Relaxed surfaces of SrRhSn4 (Cmcm)

Miller indices refer to the conventional cell with roughly a = 4.6 Å, b = 17.8 Å, c = 7.4 Å. A slab's termination, or an adsorbate's site, needn't be the most stable one. Unless it was free, the lattice is the bulk crystal's, which may come from another functional.

A (010) slab (8 Rh, 32 Sn and 8 Sr atoms), relaxed in r2SCAN:
48
Lattice="7.4018 0 0 0 9.0877 0 0 0 33.2308" pbc="T T F"
Sn 0.334 0 8.011
Sn 3.367 0 8.011
Sn 1.85 2.491 8.985
Sn 1.85 6.596 8.985
Sr 5.551 2.235 9.802
Sr 5.551 6.853 9.802
Sn 0.35 0 11.077
Sn 3.351 0 11.077
Sn 0.288 4.544 11.058
Sn 3.412 4.544 11.058
Rh 1.85 2.294 11.675
Rh 1.85 6.794 11.675
Rh 5.551 0 12.746
Rh 5.551 4.544 12.875
Sn 4.029 2.267 13.224
Sn 7.073 2.267 13.224
Sn 4.029 6.821 13.224
Sn 7.073 6.821 13.224
Sr 1.85 4.544 14.425
Sr 1.85 0 14.484
Sn 5.551 0 15.369
Sn 5.551 4.544 15.457
Sn 0 2.278 16.615
Sn 3.701 2.278 16.615
Sn 0 6.81 16.615
Sn 3.701 6.81 16.615
Sn 1.85 4.544 17.774
Sn 1.85 0 17.862
Sr 5.551 0 18.746
Sr 5.551 4.544 18.806
Sn 0.328 2.267 20.007
Sn 3.373 2.267 20.007
Sn 0.328 6.821 20.007
Sn 3.373 6.821 20.007
Rh 1.85 4.544 20.356
Rh 1.85 0 20.485
Rh 5.551 2.294 21.556
Rh 5.551 6.794 21.556
Sn 4.051 0 22.154
Sn 7.052 0 22.154
Sn 3.989 4.544 22.173
Sn 7.113 4.544 22.173
Sr 1.85 2.235 23.429
Sr 1.85 6.853 23.429
Sn 5.551 2.491 24.246
Sn 5.551 6.596 24.246
Sn 4.035 0 25.22
Sn 7.068 0 25.22

A (010) slab (4 Rh, 16 Sn and 4 Sr atoms), relaxed in r2SCAN with the first 11 atoms held:
24
Lattice="4.5438 0 0 0 7.4018 0 0 0 32.0389" pbc="T T F"
Rh 0 5.551 12.823
Sn 2.272 4.002 13.22
Sn 2.272 7.101 13.22
Sr 0 1.85 14.481
Sn 0 5.551 15.424
Sn 2.272 0 16.615
Sn 2.272 3.701 16.615
Sn 0 1.85 17.807
Sr 0 5.551 18.75
Sn 2.272 0.301 20.011
Sn 2.272 3.4 20.011
Sn 0 0.314 7.762
Sn 0 3.387 7.762
Sn 2.272 1.85 9.014
Sr 2.272 5.551 9.705
Sn 0 0.306 11.093
Sn 0 3.395 11.093
Rh 2.272 1.85 11.653
Rh 0 1.85 20.422
Rh 2.272 5.551 21.516
Sn 0 4.035 22.258
Sn 0 7.068 22.258
Sr 2.272 1.85 23.317
Sn 2.272 5.551 24.135

A (112) slab (8 Rh, 32 Sn and 8 Sr atoms), relaxed in r2SCAN:
48
Lattice="9.2003 0 0 -2.2441 11.5038 0 0 0 25.4389" pbc="T T F"
Sn 3.663 11.111 7.716
Sn 4.923 4.814 8.115
Rh 5.092 2.137 8.241
Sn 7.616 2.541 8.2
Sr 5.484 8.198 8.157
Sn -1.017 5.619 8.489
Sn -0.326 8.8 8.484
Sn 6.986 11.343 8.581
Sr 1.688 3.283 8.747
Sn 2.308 6.661 8.68
Sn 3.307 0.376 9.135
Rh 2.133 9.349 9.163
Sn 4.837 2.959 10.657
Rh 3.842 5.53 10.744
Sn 6.367 6.045 11.037
Sn 3.681 8.24 11.026
Sr 6.618 0.085 11.118
Sn 7.05 9.193 11.118
Sn 8.156 3.411 11.18
Sn 0.643 0.782 11.476
Sn 1.069 9.986 11.543
Sr 0.374 6.646 11.625
Rh 3.173 1.217 11.933
Sn 2.156 3.836 12.053
Sn 3.678 6.275 13.385
Rh 2.662 8.895 13.506
Sr 5.46 3.466 13.814
Sn 4.765 0.126 13.896
Sn 5.192 9.33 13.963
Sn 7.984 0.918 14.321
Sn 6.878 6.701 14.259
Sr -0.784 10.027 14.321
Sn 2.153 1.871 14.413
Sn -0.533 4.067 14.402
Rh 1.992 4.582 14.695
Sn 0.997 7.153 14.782
Rh 3.701 0.762 16.275
Sn 2.527 9.735 16.304
Sr 4.146 6.829 16.692
Sn 3.526 3.45 16.759
Sn 5.805 10.273 16.858
Sn 6.16 1.312 16.955
Sn 6.851 4.493 16.95
Sn 7.419 7.57 17.239
Rh 0.742 7.975 17.198
Sr 0.351 1.914 17.282
Sn 0.911 5.298 17.324
Sn -0.073 10.505 17.723

A (130) slab (6 Rh, 24 Sn and 6 Sr atoms), relaxed in r2SCAN:
36
Lattice="7.4018 0 0 0 11.2223 0 0 0 25.7147" pbc="T T F"
Sn 0.375 11.161 7.864
Sn 3.326 11.161 7.864
Sn 1.85 8.41 8.045
Sr 5.551 8.649 8.695
Rh 5.551 0.897 9.009
Sn 0.3 5.824 9.108
Sn 3.401 5.824 9.108
Sr 1.85 2.604 9.666
Sn 5.551 3.231 10.072
Rh 1.85 10.08 10.139
Sn 3.986 0.124 10.978
Sn 7.117 0.124 10.978
Sn 0.329 8.211 11.301
Sn 3.372 8.211 11.301
Sn 1.85 5.232 11.753
Sr 5.551 5.826 12.173
Rh 5.551 9.481 12.28
Sn 0 2.76 12.857
Sn 3.701 2.76 12.857
Rh 1.85 7.26 13.434
Sr 1.85 10.915 13.542
Sn 5.551 0.287 13.961
Sn 4.03 8.531 14.414
Sn 7.073 8.531 14.414
Sn 0.285 5.396 14.737
Sn 3.416 5.396 14.737
Sn 1.85 2.289 15.642
Rh 5.551 6.662 15.575
Sr 5.551 2.915 16.049
Sn 4.001 10.918 16.606
Sn 7.102 10.918 16.606
Rh 1.85 4.622 16.705
Sr 1.85 8.093 17.019
Sn 5.551 8.332 17.67
Sn 4.076 5.581 17.851
Sn 7.027 5.581 17.851

A (041) slab (12 Rh, 48 Sn and 12 Sr atoms), relaxed in r2SCAN:
72
Lattice="9.0877 0 0 -2.2719 17.281 0 0 0 26.856" pbc="T T F"
Sn -0.284 11.589 7.829
Sn 4.953 11.587 7.767
Sn 6.85 14.016 8.099
Sn -0.02 5.408 8.687
Sn 4.565 5.377 8.737
Sn 6.849 9.323 8.711
Sn 2.241 9.296 8.799
Sr 6.839 2.811 8.94
Sr 2.261 2.864 8.927
Rh 2.266 6.643 9.429
Sn 6.788 16.908 9.418
Rh 6.821 6.695 9.451
Sn 4.57 0.19 9.716
Rh 4.537 10.48 10.19
Rh -0.028 10.428 10.273
Sn 2.247 11.983 10.303
Sn 4.536 7.83 10.393
Sn 6.825 12.008 10.401
Sn 0.006 7.785 10.458
Sr 0.112 14.52 10.491
Sr 4.428 14.496 10.455
Sn 2.146 0.706 11.452
Sn 6.938 0.721 11.522
Sn 4.544 2.948 11.497
Sn 0.008 2.964 11.526
Sn 6.821 5.244 11.539
Sn 2.263 5.273 11.554
Sr 6.794 9.13 12.538
Sr 2.289 9.112 12.557
Sn 4.502 11.617 12.594
Sn 6.798 15.741 12.593
Sn 0.039 11.585 12.655
Sn 2.291 15.794 12.674
Rh 6.807 13.05 12.947
Rh 2.281 13.089 13.037
Sn 4.546 6.318 13.372
Sn -0.002 6.364 13.484
Rh -0.009 16.874 13.819
Rh 4.553 16.912 13.909
Sn 4.505 1.096 14.201
Sn -0.019 14.168 14.182
Sn 0.042 1.064 14.262
Sr 2.255 3.569 14.299
Sr 6.838 3.552 14.318
Sn 4.562 14.221 14.263
Sn 2.281 7.409 15.302
Sn 6.811 7.437 15.317
Sn 4.536 9.717 15.33
Sn 6.693 11.961 15.334
Sn 0 9.733 15.359
Sn 2.397 11.976 15.404
Sn 4.537 4.896 16.398
Sr 2.16 15.443 16.365
Sr 6.932 15.466 16.401
Sn 6.806 0.673 16.455
Sn 0.007 4.851 16.463
Sn 2.297 0.698 16.553
Rh 4.572 2.254 16.583
Rh 0.006 2.201 16.666
Sn -0.026 12.492 17.14
Rh 2.277 6.038 17.427
Rh 6.811 5.986 17.405
Sn 4.572 13.055 17.438
Sr 2.283 9.817 17.929
Sr 6.792 9.87 17.916
Sn 2.303 3.386 18.057
Sn 6.783 3.359 18.145
Sn -0.022 7.305 18.119
Sn 4.564 7.273 18.169
Sn 4.509 15.947 18.757
Sn 4.828 1.093 19.027
Sn 8.678 1.095 19.089
